Relaxed structures from a DFT study of the reaction SiH4(g) + H* → SiH3* + H2(g) (exchange with a surface group; the molecule's Si atom gives one of its own H atoms to the leaving group, and takes the surface's) at a surface Si atom at a step's edge on H-covered Si(001)-2×1 with unrebonded SB steps

They can include metastable forms and reference structures, such as a clean host or a free molecule. Learned potentials proposed many of the starting structures, and made any amorphous part.

A slab (H104Si205), relaxed in r2SCAN+rVV10 with the first 128 atoms held:
309
Lattice="15.3748 0 0 0 30.7495 0 0 0 27.5" pbc="T T F"
H 1.922 0.789 6
H 5.766 0.789 6
H 9.609 0.789 6
H 13.453 0.789 6
H 1.922 3.055 6
H 5.766 3.055 6
H 9.609 3.055 6
H 13.453 3.055 6
H 1.922 4.633 6
H 5.766 4.633 6
H 9.609 4.633 6
H 13.453 4.633 6
H 1.922 6.899 6
H 5.766 6.899 6
H 9.609 6.899 6
H 13.453 6.899 6
H 1.922 8.476 6
H 5.766 8.476 6
H 9.609 8.476 6
H 13.453 8.476 6
H 1.922 10.742 6
H 5.766 10.742 6
H 9.609 10.742 6
H 13.453 10.742 6
H 1.922 12.32 6
H 5.766 12.32 6
H 9.609 12.32 6
H 13.453 12.32 6
H 1.922 14.586 6
H 5.766 14.586 6
H 9.609 14.586 6
H 13.453 14.586 6
H 1.922 16.164 6
H 5.766 16.164 6
H 9.609 16.164 6
H 13.453 16.164 6
H 1.922 18.43 6
H 5.766 18.43 6
H 9.609 18.43 6
H 13.453 18.43 6
H 1.922 20.007 6
H 5.766 20.007 6
H 9.609 20.007 6
H 13.453 20.007 6
H 1.922 22.273 6
H 5.766 22.273 6
H 9.609 22.273 6
H 13.453 22.273 6
H 1.922 23.851 6
H 5.766 23.851 6
H 9.609 23.851 6
H 13.453 23.851 6
H 1.922 26.117 6
H 5.766 26.117 6
H 9.609 26.117 6
H 13.453 26.117 6
H 1.922 27.695 6
H 5.766 27.695 6
H 9.609 27.695 6
H 13.453 27.695 6
H 1.922 29.961 6
H 5.766 29.961 6
H 9.609 29.961 6
H 13.453 29.961 6
Si 1.922 1.922 6.968
Si 5.766 1.922 6.968
Si 9.609 1.922 6.968
Si 13.453 1.922 6.968
Si 1.922 5.766 6.968
Si 5.766 5.766 6.968
Si 9.609 5.766 6.968
Si 13.453 5.766 6.968
Si 1.922 9.609 6.968
Si 5.766 9.609 6.968
Si 9.609 9.609 6.968
Si 13.453 9.609 6.968
Si 1.922 13.453 6.968
Si 5.766 13.453 6.968
Si 9.609 13.453 6.968
Si 13.453 13.453 6.968
Si 1.922 17.297 6.968
Si 5.766 17.297 6.968
Si 9.609 17.297 6.968
Si 13.453 17.297 6.968
Si 1.922 21.14 6.968
Si 5.766 21.14 6.968
Si 9.609 21.14 6.968
Si 13.453 21.14 6.968
Si 1.922 24.984 6.968
Si 5.766 24.984 6.968
Si 9.609 24.984 6.968
Si 13.453 24.984 6.968
Si 1.922 28.828 6.968
Si 5.766 28.828 6.968
Si 9.609 28.828 6.968
Si 13.453 28.828 6.968
Si 0 1.922 8.327
Si 3.844 1.922 8.327
Si 7.687 1.922 8.327
Si 11.531 1.922 8.327
Si 0 5.766 8.327
Si 3.844 5.766 8.327
Si 7.687 5.766 8.327
Si 11.531 5.766 8.327
Si 0 9.609 8.327
Si 3.844 9.609 8.327
Si 7.687 9.609 8.327
Si 11.531 9.609 8.327
Si 0 13.453 8.327
Si 3.844 13.453 8.327
Si 7.687 13.453 8.327
Si 11.531 13.453 8.327
Si 0 17.297 8.327
Si 3.844 17.297 8.327
Si 7.687 17.297 8.327
Si 11.531 17.297 8.327
Si 0 21.14 8.327
Si 3.844 21.14 8.327
Si 7.687 21.14 8.327
Si 11.531 21.14 8.327
Si 0 24.984 8.327
Si 3.844 24.984 8.327
Si 7.687 24.984 8.327
Si 11.531 24.984 8.327
Si 0 28.828 8.327
Si 3.844 28.828 8.327
Si 7.687 28.828 8.327
Si 11.531 28.828 8.327
Si 0 0.002 9.624
Si 3.844 0.002 9.624
Si 7.688 0.002 9.624
Si 11.531 0.002 9.624
Si 0 7.686 9.624
Si 3.845 7.686 9.625
Si 7.687 7.686 9.625
Si 11.531 7.686 9.624
Si 0.001 3.844 9.745
Si 3.843 3.844 9.745
Si 7.688 3.844 9.745
Si 11.53 3.844 9.745
Si 3.861 11.513 9.715
Si 7.67 11.513 9.715
Si 11.548 11.513 9.714
Si 15.358 11.513 9.714
Si 3.866 15.371 9.687
Si 7.666 15.371 9.687
Si 11.553 15.372 9.684
Si 15.353 15.372 9.684
Si 3.878 19.218 9.682
Si 7.653 19.218 9.682
Si 11.565 19.219 9.682
Si 15.341 19.218 9.682
Si 3.864 23.065 9.686
Si 7.667 23.065 9.686
Si 11.551 23.065 9.687
Si 15.355 23.065 9.687
Si 3.861 26.923 9.714
Si 7.67 26.923 9.714
Si 11.548 26.923 9.714
Si 15.358 26.923 9.714
Si 1.922 0.021 10.932
Si 5.766 0.006 10.932
Si 9.609 0.021 10.932
Si 13.453 0.007 10.932
Si 1.922 7.667 10.931
Si 5.766 7.682 10.936
Si 9.609 7.667 10.931
Si 13.453 7.681 10.932
Si 1.92 15.331 10.99
Si 9.611 15.332 10.99
Si 1.922 19.219 10.953
Si 9.609 19.219 10.953
Si 1.922 23.109 10.995
Si 9.609 23.109 10.995
Si 1.921 11.444 11.051
Si 9.61 11.444 11.051
Si 5.766 11.516 11.144
Si 13.453 11.517 11.139
Si 5.766 15.38 11.106
Si 13.453 15.386 11.099
Si 5.766 19.216 11.126
Si 13.453 19.219 11.124
Si 5.766 23.05 11.1
Si 13.453 23.051 11.1
Si 5.766 26.918 11.14
Si 13.453 26.919 11.14
Si 1.922 26.994 11.052
Si 9.609 26.994 11.052
Si 1.922 3.843 11.153
Si 5.766 3.844 11.151
Si 9.609 3.844 11.153
Si 13.453 3.844 11.151
Si 1.918 13.388 12.326
Si 9.613 13.388 12.326
Si 1.922 17.287 12.268
Si 9.609 17.287 12.268
Si 1.922 21.15 12.268
Si 9.609 21.15 12.268
Si 1.922 25.055 12.334
Si 9.609 25.055 12.334
Si 1.922 1.831 12.416
Si 5.766 1.825 12.411
Si 9.609 1.831 12.416
Si 13.453 1.826 12.411
Si 1.922 5.856 12.416
Si 5.766 5.861 12.412
Si 9.61 5.856 12.416
Si 13.453 5.862 12.411
Si 1.921 9.488 12.398
Si 5.766 9.502 12.415
Si 9.61 9.488 12.398
Si 13.453 9.502 12.407
Si 1.922 28.949 12.399
Si 5.766 28.934 12.407
Si 9.609 28.95 12.399
Si 13.453 28.935 12.408
Si 5.766 13.473 12.507
Si 13.453 13.481 12.493
Si 5.766 17.291 12.524
Si 13.453 17.296 12.52
Si 5.766 21.141 12.522
Si 13.453 21.142 12.521
Si 5.766 24.955 12.496
Si 13.453 24.956 12.496
Si -0.001 1.21 13.629
Si 3.845 1.21 13.628
Si 7.687 1.21 13.629
Si 11.532 1.21 13.629
Si -0.001 6.477 13.628
Si 3.844 6.476 13.629
Si 7.687 6.476 13.629
Si 11.532 6.478 13.628
Si 0.001 8.889 13.623
Si 3.84 8.887 13.626
Si 7.691 8.888 13.626
Si 11.531 8.889 13.623
Si 0 29.548 13.624
Si 3.843 29.548 13.623
Si 7.688 29.548 13.624
Si 11.531 29.548 13.624
Si 0.07 13.48 13.765
Si 3.761 13.48 13.767
Si 7.77 13.48 13.767
Si 11.461 13.48 13.765
Si 0.109 17.298 13.76
Si 3.732 17.294 13.763
Si 7.8 17.294 13.763
Si 11.422 17.298 13.759
Si 0.111 21.139 13.761
Si 3.733 21.137 13.761
Si 7.798 21.138 13.761
Si 11.42 21.139 13.761
Si 0.071 24.957 13.769
Si 3.773 24.956 13.769
Si 7.758 24.956 13.768
Si 11.46 24.957 13.769
H 0.091 12.262 14.634
H 3.707 12.253 14.623
H 7.824 12.253 14.624
H 11.441 12.262 14.634
H 0.087 26.174 14.64
H 3.757 26.172 14.641
H 7.774 26.172 14.641
H 11.444 26.174 14.64
H 3.847 1.738 15.025
H 7.684 1.738 15.025
H 11.535 1.739 15.025
H 15.371 1.739 15.025
H 3.845 5.947 15.025
H 7.686 5.948 15.025
H 11.534 5.95 15.025
H 15.372 5.949 15.025
H 0.008 9.419 15.019
H 3.823 9.414 15.022
H 7.709 9.415 15.022
H 11.523 9.419 15.019
Si 0.711 15.387 14.994
Si 3.12 15.385 14.999
Si 8.411 15.385 14.999
Si 10.821 15.387 14.994
Si 0.717 19.218 14.979
Si 3.125 19.216 14.979
Si 8.406 19.217 14.979
Si 10.814 19.218 14.979
Si 0.716 23.049 14.996
Si 3.128 23.048 14.996
Si 8.404 23.048 14.996
Si 10.815 23.049 14.996
H 0.008 29.018 15.019
H 3.836 29.018 15.019
H 7.695 29.019 15.019
H 11.523 29.019 15.019
H 5.764 11.055 15.98
H 5.765 13.467 16.193
H 0.173 15.404 16.387
H 3.653 15.404 16.392
H 7.878 15.404 16.392
H 11.359 15.405 16.386
H 0.18 19.218 16.372
H 3.661 19.217 16.373
H 7.87 19.217 16.373
H 11.351 19.218 16.372
H 0.18 23.031 16.389
H 3.663 23.03 16.389
H 7.868 23.031 16.389
H 11.351 23.031 16.389
Si 5.761 12.184 16.939
H 4.544 12.121 17.783
H 6.973 12.119 17.791

A slab (H104Si205), relaxed in r2SCAN+rVV10 with the first 128 atoms held:
309
Lattice="15.3748 0 0 0 30.7495 0 0 0 27.5" pbc="T T F"
H 1.922 0.789 6
H 5.766 0.789 6
H 9.609 0.789 6
H 13.453 0.789 6
H 1.922 3.055 6
H 5.766 3.055 6
H 9.609 3.055 6
H 13.453 3.055 6
H 1.922 4.633 6
H 5.766 4.633 6
H 9.609 4.633 6
H 13.453 4.633 6
H 1.922 6.899 6
H 5.766 6.899 6
H 9.609 6.899 6
H 13.453 6.899 6
H 1.922 8.476 6
H 5.766 8.476 6
H 9.609 8.476 6
H 13.453 8.476 6
H 1.922 10.742 6
H 5.766 10.742 6
H 9.609 10.742 6
H 13.453 10.742 6
H 1.922 12.32 6
H 5.766 12.32 6
H 9.609 12.32 6
H 13.453 12.32 6
H 1.922 14.586 6
H 5.766 14.586 6
H 9.609 14.586 6
H 13.453 14.586 6
H 1.922 16.164 6
H 5.766 16.164 6
H 9.609 16.164 6
H 13.453 16.164 6
H 1.922 18.43 6
H 5.766 18.43 6
H 9.609 18.43 6
H 13.453 18.43 6
H 1.922 20.007 6
H 5.766 20.007 6
H 9.609 20.007 6
H 13.453 20.007 6
H 1.922 22.273 6
H 5.766 22.273 6
H 9.609 22.273 6
H 13.453 22.273 6
H 1.922 23.851 6
H 5.766 23.851 6
H 9.609 23.851 6
H 13.453 23.851 6
H 1.922 26.117 6
H 5.766 26.117 6
H 9.609 26.117 6
H 13.453 26.117 6
H 1.922 27.695 6
H 5.766 27.695 6
H 9.609 27.695 6
H 13.453 27.695 6
H 1.922 29.961 6
H 5.766 29.961 6
H 9.609 29.961 6
H 13.453 29.961 6
Si 1.922 1.922 6.968
Si 5.766 1.922 6.968
Si 9.609 1.922 6.968
Si 13.453 1.922 6.968
Si 1.922 5.766 6.968
Si 5.766 5.766 6.968
Si 9.609 5.766 6.968
Si 13.453 5.766 6.968
Si 1.922 9.609 6.968
Si 5.766 9.609 6.968
Si 9.609 9.609 6.968
Si 13.453 9.609 6.968
Si 1.922 13.453 6.968
Si 5.766 13.453 6.968
Si 9.609 13.453 6.968
Si 13.453 13.453 6.968
Si 1.922 17.297 6.968
Si 5.766 17.297 6.968
Si 9.609 17.297 6.968
Si 13.453 17.297 6.968
Si 1.922 21.14 6.968
Si 5.766 21.14 6.968
Si 9.609 21.14 6.968
Si 13.453 21.14 6.968
Si 1.922 24.984 6.968
Si 5.766 24.984 6.968
Si 9.609 24.984 6.968
Si 13.453 24.984 6.968
Si 1.922 28.828 6.968
Si 5.766 28.828 6.968
Si 9.609 28.828 6.968
Si 13.453 28.828 6.968
Si 0 1.922 8.327
Si 3.844 1.922 8.327
Si 7.687 1.922 8.327
Si 11.531 1.922 8.327
Si 0 5.766 8.327
Si 3.844 5.766 8.327
Si 7.687 5.766 8.327
Si 11.531 5.766 8.327
Si 0 9.609 8.327
Si 3.844 9.609 8.327
Si 7.687 9.609 8.327
Si 11.531 9.609 8.327
Si 0 13.453 8.327
Si 3.844 13.453 8.327
Si 7.687 13.453 8.327
Si 11.531 13.453 8.327
Si 0 17.297 8.327
Si 3.844 17.297 8.327
Si 7.687 17.297 8.327
Si 11.531 17.297 8.327
Si 0 21.14 8.327
Si 3.844 21.14 8.327
Si 7.687 21.14 8.327
Si 11.531 21.14 8.327
Si 0 24.984 8.327
Si 3.844 24.984 8.327
Si 7.687 24.984 8.327
Si 11.531 24.984 8.327
Si 0 28.828 8.327
Si 3.844 28.828 8.327
Si 7.687 28.828 8.327
Si 11.531 28.828 8.327
Si 0 0.002 9.624
Si 3.844 0.002 9.624
Si 7.687 0.002 9.624
Si 11.531 0.002 9.624
Si 0 7.685 9.624
Si 3.843 7.686 9.624
Si 7.688 7.686 9.625
Si 11.53 7.686 9.625
Si 0.001 3.844 9.745
Si 3.843 3.844 9.745
Si 7.688 3.844 9.745
Si 11.531 3.844 9.745
Si 3.861 11.514 9.715
Si 7.671 11.513 9.715
Si 11.547 11.513 9.715
Si 15.358 11.513 9.714
Si 3.864 15.372 9.686
Si 7.668 15.371 9.687
Si 11.551 15.371 9.687
Si 15.355 15.372 9.686
Si 3.878 19.219 9.682
Si 7.653 19.218 9.682
Si 11.565 19.219 9.682
Si 15.341 19.219 9.682
Si 3.864 23.065 9.686
Si 7.667 23.065 9.687
Si 11.551 23.065 9.686
Si 15.355 23.065 9.686
Si 3.861 26.924 9.715
Si 7.671 26.923 9.715
Si 11.548 26.923 9.714
Si 15.358 26.923 9.714
Si 1.922 0.021 10.932
Si 5.766 0.006 10.932
Si 9.609 0.021 10.932
Si 13.453 0.006 10.932
Si 1.921 7.666 10.932
Si 5.765 7.68 10.931
Si 9.609 7.669 10.936
Si 13.453 7.68 10.931
Si 1.922 15.328 10.995
Si 9.609 15.327 10.996
Si 1.922 19.219 10.953
Si 9.609 19.218 10.953
Si 1.922 23.11 10.994
Si 9.609 23.109 10.995
Si 1.922 11.443 11.053
Si 9.609 11.442 11.055
Si 5.766 11.518 11.14
Si 13.453 11.518 11.14
Si 5.765 15.386 11.099
Si 13.454 15.386 11.099
Si 5.766 19.219 11.125
Si 13.454 19.219 11.124
Si 5.766 23.051 11.1
Si 13.453 23.052 11.1
Si 5.766 26.919 11.14
Si 13.453 26.919 11.14
Si 1.922 26.994 11.052
Si 9.609 26.994 11.052
Si 1.922 3.844 11.154
Si 5.765 3.843 11.15
Si 9.609 3.844 11.153
Si 13.453 3.843 11.151
Si 1.922 13.382 12.335
Si 9.608 13.382 12.337
Si 1.923 17.287 12.267
Si 9.609 17.286 12.268
Si 9.61 21.15 12.268
Si 1.922 21.151 12.268
Si 1.922 25.055 12.334
Si 9.609 25.054 12.334
Si 1.922 1.831 12.416
Si 5.765 1.825 12.411
Si 9.609 1.831 12.416
Si 13.453 1.825 12.411
Si 1.922 5.856 12.417
Si 5.764 5.861 12.409
Si 9.609 5.856 12.417
Si 13.453 5.861 12.411
Si 1.921 9.487 12.4
Si 5.764 9.501 12.405
Si 9.608 9.489 12.408
Si 13.453 9.501 12.405
Si 1.922 28.949 12.4
Si 5.766 28.935 12.408
Si 9.61 28.949 12.399
Si 13.453 28.935 12.407
Si 5.765 13.483 12.495
Si 13.454 13.482 12.495
Si 5.766 17.295 12.521
Si 13.454 17.295 12.52
Si 5.766 21.143 12.522
Si 13.453 21.143 12.522
Si 5.766 24.956 12.496
Si 13.453 24.956 12.496
Si -0.001 1.21 13.628
Si 3.844 1.21 13.629
Si 7.686 1.21 13.628
Si 11.532 1.21 13.628
Si -0.001 6.477 13.628
Si 3.845 6.477 13.628
Si 7.685 6.474 13.627
Si 11.532 6.477 13.629
Si -0.001 8.888 13.623
Si 3.843 8.888 13.623
Si 7.682 8.885 13.624
Si 11.534 8.888 13.625
Si 0 29.548 13.624
Si 3.844 29.548 13.624
Si 7.688 29.548 13.624
Si 11.531 29.548 13.624
Si 0.071 13.481 13.77
Si 3.773 13.481 13.768
Si 7.755 13.48 13.77
Si 11.462 13.483 13.769
Si 0.112 17.298 13.76
Si 3.734 17.298 13.76
Si 7.798 17.296 13.761
Si 11.421 17.296 13.759
Si 0.111 21.14 13.761
Si 3.734 21.14 13.761
Si 7.799 21.138 13.761
Si 11.421 21.139 13.761
Si 0.071 24.957 13.769
Si 3.773 24.957 13.769
Si 7.759 24.956 13.769
Si 11.46 24.957 13.769
H 0.086 12.264 14.642
H 3.758 12.264 14.64
H 7.762 12.258 14.636
H 11.455 12.258 14.631
H 0.088 26.174 14.64
H 3.756 26.174 14.64
H 7.775 26.173 14.64
H 11.443 26.174 14.64
H 3.847 1.738 15.025
H 7.684 1.739 15.025
H 11.534 1.738 15.025
H 15.371 1.738 15.025
H 3.849 5.949 15.025
H 7.681 5.944 15.023
H 11.536 5.949 15.025
H 15.37 5.949 15.025
H 0.005 9.418 15.019
H 3.837 9.418 15.019
H 7.675 9.41 15.021
H 11.543 9.413 15.021
Si 0.717 15.389 14.996
Si 3.128 15.388 14.995
Si 8.404 15.387 14.998
Si 10.815 15.389 14.998
Si 0.719 19.219 14.978
Si 3.126 19.219 14.978
Si 8.406 19.217 14.978
Si 10.814 19.217 14.978
Si 0.716 23.05 14.996
Si 3.128 23.05 14.996
Si 8.404 23.049 14.996
Si 10.815 23.049 14.996
H 0.008 29.019 15.019
H 3.836 29.019 15.019
H 7.696 29.019 15.019
H 11.524 29.018 15.019
H 9.524 10.747 16.256
H 0.183 15.41 16.389
H 3.664 15.407 16.388
H 7.869 15.41 16.391
H 11.354 15.413 16.389
H 0.182 19.218 16.371
H 3.663 19.218 16.372
H 7.871 19.217 16.372
H 11.35 19.216 16.371
H 0.181 23.031 16.389
H 3.664 23.031 16.389
H 7.868 23.031 16.389
H 11.351 23.031 16.389
H 9.699 13.098 16.771
Si 10.005 11.73 17.255
H 11.468 11.586 17.441
H 9.311 11.514 18.548

A slab (H102Si205), relaxed in r2SCAN+rVV10 with the first 128 atoms held:
307
Lattice="15.3748 0 0 0 30.7495 0 0 0 27.5" pbc="T T F"
H 1.922 0.789 6
H 5.766 0.789 6
H 9.609 0.789 6
H 13.453 0.789 6
H 1.922 3.055 6
H 5.766 3.055 6
H 9.609 3.055 6
H 13.453 3.055 6
H 1.922 4.633 6
H 5.766 4.633 6
H 9.609 4.633 6
H 13.453 4.633 6
H 1.922 6.899 6
H 5.766 6.899 6
H 9.609 6.899 6
H 13.453 6.899 6
H 1.922 8.476 6
H 5.766 8.476 6
H 9.609 8.476 6
H 13.453 8.476 6
H 1.922 10.742 6
H 5.766 10.742 6
H 9.609 10.742 6
H 13.453 10.742 6
H 1.922 12.32 6
H 5.766 12.32 6
H 9.609 12.32 6
H 13.453 12.32 6
H 1.922 14.586 6
H 5.766 14.586 6
H 9.609 14.586 6
H 13.453 14.586 6
H 1.922 16.164 6
H 5.766 16.164 6
H 9.609 16.164 6
H 13.453 16.164 6
H 1.922 18.43 6
H 5.766 18.43 6
H 9.609 18.43 6
H 13.453 18.43 6
H 1.922 20.007 6
H 5.766 20.007 6
H 9.609 20.007 6
H 13.453 20.007 6
H 1.922 22.273 6
H 5.766 22.273 6
H 9.609 22.273 6
H 13.453 22.273 6
H 1.922 23.851 6
H 5.766 23.851 6
H 9.609 23.851 6
H 13.453 23.851 6
H 1.922 26.117 6
H 5.766 26.117 6
H 9.609 26.117 6
H 13.453 26.117 6
H 1.922 27.695 6
H 5.766 27.695 6
H 9.609 27.695 6
H 13.453 27.695 6
H 1.922 29.961 6
H 5.766 29.961 6
H 9.609 29.961 6
H 13.453 29.961 6
Si 1.922 1.922 6.968
Si 5.766 1.922 6.968
Si 9.609 1.922 6.968
Si 13.453 1.922 6.968
Si 1.922 5.766 6.968
Si 5.766 5.766 6.968
Si 9.609 5.766 6.968
Si 13.453 5.766 6.968
Si 1.922 9.609 6.968
Si 5.766 9.609 6.968
Si 9.609 9.609 6.968
Si 13.453 9.609 6.968
Si 1.922 13.453 6.968
Si 5.766 13.453 6.968
Si 9.609 13.453 6.968
Si 13.453 13.453 6.968
Si 1.922 17.297 6.968
Si 5.766 17.297 6.968
Si 9.609 17.297 6.968
Si 13.453 17.297 6.968
Si 1.922 21.14 6.968
Si 5.766 21.14 6.968
Si 9.609 21.14 6.968
Si 13.453 21.14 6.968
Si 1.922 24.984 6.968
Si 5.766 24.984 6.968
Si 9.609 24.984 6.968
Si 13.453 24.984 6.968
Si 1.922 28.828 6.968
Si 5.766 28.828 6.968
Si 9.609 28.828 6.968
Si 13.453 28.828 6.968
Si 0 1.922 8.327
Si 3.844 1.922 8.327
Si 7.687 1.922 8.327
Si 11.531 1.922 8.327
Si 0 5.766 8.327
Si 3.844 5.766 8.327
Si 7.687 5.766 8.327
Si 11.531 5.766 8.327
Si 0 9.609 8.327
Si 3.844 9.609 8.327
Si 7.687 9.609 8.327
Si 11.531 9.609 8.327
Si 0 13.453 8.327
Si 3.844 13.453 8.327
Si 7.687 13.453 8.327
Si 11.531 13.453 8.327
Si 0 17.297 8.327
Si 3.844 17.297 8.327
Si 7.687 17.297 8.327
Si 11.531 17.297 8.327
Si 0 21.14 8.327
Si 3.844 21.14 8.327
Si 7.687 21.14 8.327
Si 11.531 21.14 8.327
Si 0 24.984 8.327
Si 3.844 24.984 8.327
Si 7.687 24.984 8.327
Si 11.531 24.984 8.327
Si 0 28.828 8.327
Si 3.844 28.828 8.327
Si 7.687 28.828 8.327
Si 11.531 28.828 8.327
Si 0 0.002 9.624
Si 3.844 0.001 9.624
Si 7.687 0.001 9.624
Si 11.531 0.002 9.624
Si 0.001 7.686 9.625
Si 3.843 7.686 9.623
Si 7.688 7.685 9.624
Si 11.535 7.685 9.621
Si 0.001 3.843 9.745
Si 3.84 3.841 9.74
Si 7.689 3.842 9.742
Si 11.535 3.841 9.74
Si 3.866 11.513 9.721
Si 7.67 11.513 9.72
Si 11.543 11.514 9.721
Si 15.357 11.513 9.717
Si 3.862 15.372 9.686
Si 7.668 15.37 9.691
Si 11.542 15.369 9.694
Si 15.352 15.372 9.687
Si 3.877 19.22 9.68
Si 7.653 19.22 9.68
Si 11.569 19.221 9.678
Si 15.342 19.219 9.681
Si 3.864 23.066 9.686
Si 7.667 23.066 9.686
Si 11.553 23.066 9.685
Si 15.356 23.066 9.686
Si 3.86 26.924 9.714
Si 7.67 26.924 9.714
Si 11.549 26.924 9.713
Si 15.358 26.924 9.714
Si 1.922 0.02 10.932
Si 5.766 0.004 10.932
Si 9.61 0.018 10.931
Si 13.453 0.006 10.932
Si 1.923 7.666 10.933
Si 5.764 7.678 10.931
Si 9.614 7.657 10.925
Si 13.455 7.681 10.933
Si 9.613 19.225 10.944
Si 1.92 15.329 10.994
Si 9.601 15.312 11.016
Si 1.922 19.22 10.953
Si 1.922 23.11 10.994
Si 9.611 23.113 10.991
Si 9.61 26.996 11.049
Si 5.761 3.833 11.14
Si 9.616 3.831 11.142
Si 13.455 3.842 11.15
Si 1.923 11.442 11.055
Si 9.603 11.438 11.069
Si 13.45 11.519 11.144
Si 5.763 15.389 11.1
Si 13.449 15.387 11.101
Si 5.763 19.226 11.12
Si 13.455 19.223 11.123
Si 5.766 23.056 11.099
Si 13.454 23.054 11.098
Si 5.765 26.92 11.139
Si 13.454 26.92 11.139
Si 1.922 26.994 11.052
Si 1.922 3.842 11.152
Si 5.772 11.517 11.156
Si 1.918 13.384 12.335
Si 1.923 17.288 12.268
Si 9.615 17.297 12.256
Si 1.923 21.152 12.267
Si 9.611 21.156 12.264
Si 1.923 25.055 12.334
Si 9.611 25.058 12.33
Si 1.923 1.83 12.416
Si 5.765 1.822 12.409
Si 9.611 1.827 12.414
Si 13.454 1.824 12.411
Si 5.756 5.845 12.393
Si 9.622 5.837 12.397
Si 1.923 5.854 12.415
Si 13.456 5.859 12.41
Si 1.926 9.486 12.403
Si 5.771 9.491 12.419
Si 9.611 9.47 12.401
Si 13.453 9.5 12.411
Si 9.594 13.364 12.38
Si 1.922 28.949 12.399
Si 5.766 28.934 12.408
Si 9.61 28.948 12.4
Si 13.454 28.935 12.407
Si 5.765 13.492 12.507
Si 13.447 13.485 12.5
Si 5.762 17.305 12.515
Si 13.455 17.3 12.518
Si 5.766 21.149 12.52
Si 13.455 21.147 12.52
Si 5.766 24.96 12.495
Si 13.455 24.958 12.494
Si 0 1.209 13.628
Si 3.845 1.209 13.628
Si 7.687 1.211 13.627
Si 11.533 1.209 13.628
Si 7.69 6.419 13.595
Si 0.001 6.475 13.628
Si 3.847 6.469 13.627
Si 11.532 6.468 13.626
Si 7.695 8.814 13.602
Si 0.002 8.887 13.625
Si 3.846 8.881 13.63
Si 11.532 8.879 13.628
Si 0.001 29.547 13.624
Si 3.844 29.547 13.624
Si 7.688 29.549 13.624
Si 11.531 29.547 13.624
Si 7.801 17.36 13.737
Si 0.068 13.483 13.77
Si 3.767 13.483 13.771
Si 7.737 13.526 13.817
Si 11.461 13.488 13.79
Si 0.112 17.302 13.76
Si 3.733 17.302 13.761
Si 11.423 17.315 13.753
Si 0.112 21.143 13.76
Si 3.734 21.143 13.761
Si 7.8 21.168 13.757
Si 11.422 21.151 13.758
Si 0.072 24.96 13.768
Si 3.774 24.96 13.769
Si 7.76 24.975 13.765
Si 11.462 24.964 13.765
H 0.085 12.267 14.642
H 3.749 12.266 14.643
H 0.089 26.178 14.638
H 3.756 26.178 14.64
H 7.777 26.202 14.623
H 11.445 26.185 14.632
H 11.467 12.285 14.68
H 3.848 1.738 15.024
H 7.685 1.74 15.023
H 11.534 1.738 15.024
H 15.372 1.739 15.024
H 3.853 5.935 15.022
H 7.688 5.903 14.996
H 11.531 5.933 15.02
H 15.373 5.945 15.024
H 7.721 9.24 15.025
H 0.01 9.415 15.021
H 3.837 9.407 15.026
H 11.521 9.408 15.023
Si 0.715 15.392 14.995
Si 3.126 15.392 14.997
Si 10.813 15.414 14.992
Si 8.404 15.471 14.966
Si 0.719 19.222 14.978
Si 3.126 19.222 14.978
Si 10.815 19.233 14.976
Si 8.409 19.257 14.975
Si 0.717 23.053 14.996
Si 3.129 23.053 14.996
Si 8.406 23.074 14.995
Si 10.817 23.061 14.994
H 0.009 29.017 15.019
H 3.837 29.018 15.019
H 7.696 29.021 15.02
H 11.524 29.018 15.019
H 6.404 11.151 15.519
Si 7.576 12.054 15.644
H 8.816 11.264 15.848
H 0.178 15.411 16.388
H 3.663 15.408 16.389
H 11.338 15.439 16.389
H 7.867 15.489 16.357
H 0.182 19.222 16.371
H 3.662 19.221 16.372
H 7.866 19.237 16.366
H 11.353 19.23 16.369
H 0.18 23.033 16.388
H 3.664 23.034 16.389
H 7.868 23.045 16.387
H 11.354 23.04 16.387
H 7.365 12.902 16.847
